Relaxed surfaces of Na3Li3Sb2 (P-4m2)

Miller indices refer to the conventional cell with roughly a = 4.9 Å, c = 7.0 Å. A slab's termination, or an adsorbate's site, needn't be the most stable one. Unless it was free, the lattice is the bulk crystal's, which may come from another functional.

A (101) slab (9 Li, 9 Na and 6 Sb atoms), relaxed in r2SCAN+rVV10 with the first 10 atoms held:
24
Lattice="4.8982 0 0 0 8.5794 0 0 0 26.7674" pbc="T T F"
Na 2.449 1.457 11.315
Na 0 5.914 11.431
Na 0 2.986 12.378
Li 2.449 7.276 12.378
Sb 0 0.068 13.332
Sb 2.449 4.507 13.435
Li 2.449 1.588 14.389
Li 0 5.878 14.389
Na 2.449 7.239 15.336
Na 0 3.118 15.453
Na 0 0.183 7.635
Na 0 5.579 8.138
Li 2.449 1.753 8.604
Sb 0 2.831 9.333
Sb 2.449 7.374 9.27
Li 2.449 4.416 10.026
Li 0 0.09 10.418
Li 2.449 4.463 16.336
Na 0 0.15 16.622
Sb 2.449 1.768 17.387
Sb 0 5.79 17.548
Li 0 2.873 18.165
Li 2.449 7.583 18.286
Na 2.449 4.498 19.156

A (112) slab (15 Li, 15 Na and 10 Sb atoms), relaxed in r2SCAN+rVV10:
40
Lattice="6.9271 0 0 0 9.8792 0 0 0 24.8415" pbc="T T F"
Na 5.961 5.123 5.969
Li 6.586 0.129 7.526
Li 3.728 0.154 7.525
Sb 5.229 2.6 7.493
Na 1.565 2.769 7.55
Na 1.64 7.428 7.61
Sb 5.138 7.572 7.571
Li 3.696 5.095 7.897
Sb 1.747 0.08 9.745
Na 5.643 5.094 9.735
Na 5.189 0.051 10.03
Li 0.014 2.524 10.013
Na 3.523 2.627 9.985
Sb 1.804 5.138 10.003
Li 3.57 7.453 9.952
Li 0.017 7.601 9.965
Na 1.811 7.379 12.32
Sb 5.28 7.556 12.348
Na 0.171 0.165 12.421
Li 3.495 0.165 12.421
Li 3.733 5.104 12.421
Li 6.908 5.104 12.421
Sb 5.28 2.653 12.493
Na 1.811 2.829 12.521
Na 5.189 0.279 14.811
Sb 1.804 5.071 14.838
Li 0.014 7.685 14.828
Li 0.017 2.608 14.876
Li 3.57 2.756 14.889
Na 3.523 7.582 14.856
Sb 1.747 0.25 15.097
Na 5.643 5.115 15.106
Li 3.696 5.114 16.945
Na 1.64 2.781 17.231
Li 3.728 0.176 17.316
Li 6.586 0.2 17.315
Sb 5.138 2.637 17.27
Na 1.565 7.44 17.292
Sb 5.229 7.609 17.349
Na 5.961 5.086 18.873

A (101) slab (18 Li, 18 Na and 12 Sb atoms), relaxed in r2SCAN+rVV10 with the first 20 atoms held:
48
Lattice="8.5794 0 0 0 9.7965 0 0 0 26.8844" pbc="T T F"
Na 1.457 2.449 11.315
Na 1.457 7.347 11.315
Na 5.914 0 11.431
Na 5.914 4.898 11.431
Na 2.986 0 12.378
Li 7.276 2.449 12.378
Na 2.986 4.898 12.378
Li 7.276 7.347 12.378
Sb 0.068 0 13.332
Sb 0.068 4.898 13.332
Sb 4.507 2.449 13.435
Sb 4.507 7.347 13.435
Li 5.878 0 14.389
Li 1.588 2.449 14.389
Li 5.878 4.898 14.389
Li 1.588 7.347 14.389
Na 7.239 2.449 15.336
Na 7.239 7.347 15.336
Na 3.118 0 15.453
Na 3.118 4.898 15.453
Na 0.128 0 7.689
Na 5.852 4.898 8.115
Na 5.549 0 8.187
Li 1.598 2.613 8.533
Li 1.598 7.184 8.533
Sb 2.764 0 9.331
Sb 2.942 4.898 9.368
Sb 7.31 2.383 9.451
Sb 7.31 7.414 9.451
Li 4.379 2.475 9.803
Li 0.097 4.898 9.787
Li 4.379 7.322 9.803
Li 0.064 0 10.418
Li 4.465 2.409 16.39
Na 0.191 4.898 16.389
Li 4.465 7.387 16.39
Na 0.2 0 16.586
Sb 5.777 0 17.619
Sb 1.755 2.512 17.656
Sb 1.755 7.285 17.656
Sb 5.968 4.898 17.862
Li 3.157 4.898 18.183
Li 2.869 0 18.288
Li 7.482 2.258 18.278
Li 7.482 7.538 18.278
Na 4.527 2.419 19.324
Na 4.527 7.378 19.324
Na 0.293 4.898 19.366

A (100) slab (9 Li, 9 Na and 6 Sb atoms), relaxed in r2SCAN+rVV10 with the first 8 atoms held:
24
Lattice="4.8982 0 0 0 7.0437 0 0 0 27.0656" pbc="T T F"
Na 0 0 12.308
Sb 2.449 1.852 12.308
Li 0 3.522 12.308
Na 2.449 5.18 12.308
Li 2.449 0 14.757
Na 0 1.863 14.757
Li 2.449 3.522 14.757
Sb 0 5.192 14.757
Na 0 0.408 6.745
Sb 2.449 1.939 7.564
Li 0 3.321 7.634
Na 2.449 5.24 7.617
Sb 0 5.282 9.743
Na 0 1.691 9.835
Li 2.449 0.064 9.853
Li 2.449 3.487 9.92
Na 2.449 5.193 17.079
Na 0 0.003 17.255
Sb 2.449 1.85 17.321
Li 0 3.514 17.284
Li 2.449 3.816 19.54
Sb 0 5.179 19.649
Li 2.449 6.59 19.674
Na 0 1.812 19.776

A (201) slab (15 Li, 15 Na and 10 Sb atoms), relaxed in r2SCAN+rVV10 with the first 14 atoms held:
40
Lattice="4.8982 0 0 0 14.9147 0 0 0 26.3864" pbc="T T F"
Sb 0 4.1 11.428
Na 2.449 11.546 11.425
Li 2.449 5.849 12.037
Na 0 13.306 12.037
Sb 2.449 0.14 12.645
Na 0 7.609 12.648
Li 0 1.718 13.193
Li 2.449 9.175 13.193
Na 2.449 3.284 13.738
Sb 0 10.753 13.742
Na 0 5.044 14.35
Li 2.449 12.502 14.35
Sb 2.449 6.793 14.958
Na 0 14.262 14.962
Na 0 14.91 7.027
Sb 2.449 1.694 8.117
Na 0 9.375 8.126
Li 0 2.835 8.437
Li 2.449 11.129 8.696
Sb 0 12.356 9.06
Na 2.449 4.589 9.227
Li 2.449 13.996 9.178
Na 0 6.646 9.748
Sb 2.449 8.411 10.15
Na 0 0.719 10.23
Li 2.449 2.321 10.889
Li 0 10.028 10.906
Li 2.449 0.913 15.469
Li 0 8.492 15.543
Sb 0 2.689 16.344
Li 2.449 4.227 16.346
Na 2.449 10.486 16.307
Sb 2.449 13.661 17.208
Na 0 5.949 17.353
Li 2.449 7.846 17.465
Li 0 0.043 17.565
Na 0 11.967 18.169
Na 2.449 1.722 18.273
Sb 0 8.879 18.423
Li 2.449 9.381 19.624

A (100) slab (18 Li, 18 Na and 12 Sb atoms), relaxed in r2SCAN+rVV10:
48
Lattice="4.8982 0 0 0 14.0875 0 0 0 29.5147" pbc="T T F"
Na 0 0.041 6.938
Sb 2.449 1.913 7.592
Li 0 3.199 7.634
Na 2.449 5.057 7.563
Li 2.449 13.639 9.11
Sb 0 5.411 9.673
Na 0 8.898 9.718
Na 0 1.477 9.796
Sb 0 12.217 9.759
Li 2.449 3.41 9.977
Li 2.449 10.875 9.963
Li 2.449 6.813 10.166
Sb 2.449 8.96 12.148
Li 0 10.644 12.186
Na 2.449 12.498 12.238
Na 0 0.087 12.31
Li 0 3.519 12.271
Na 0 7.101 12.277
Sb 2.449 1.96 12.483
Na 2.449 5.134 12.544
Li 2.449 10.634 14.573
Na 0 9.02 14.72
Sb 0 12.326 14.734
Li 2.449 0.118 14.761
Na 0 1.976 14.795
Sb 0 5.283 14.78
Li 2.449 7.162 14.753
Li 2.449 3.59 14.942
Sb 2.449 9.004 17.031
Na 2.449 12.178 16.97
Na 0 0.057 17.238
Na 0 7.131 17.205
Li 0 10.563 17.244
Li 0 3.601 17.329
Na 2.449 5.454 17.276
Sb 2.449 1.916 17.367
Li 2.449 13.857 19.349
Li 2.449 10.454 19.538
Li 2.449 3.832 19.552
Na 0 8.521 19.719
Na 0 1.854 19.796
Sb 0 5.173 19.756
Sb 0 12.455 19.842
Li 2.449 6.596 20.405
Sb 2.449 8.957 21.922
Li 0 10.243 21.881
Na 2.449 12.101 21.951
Na 0 7.085 22.577
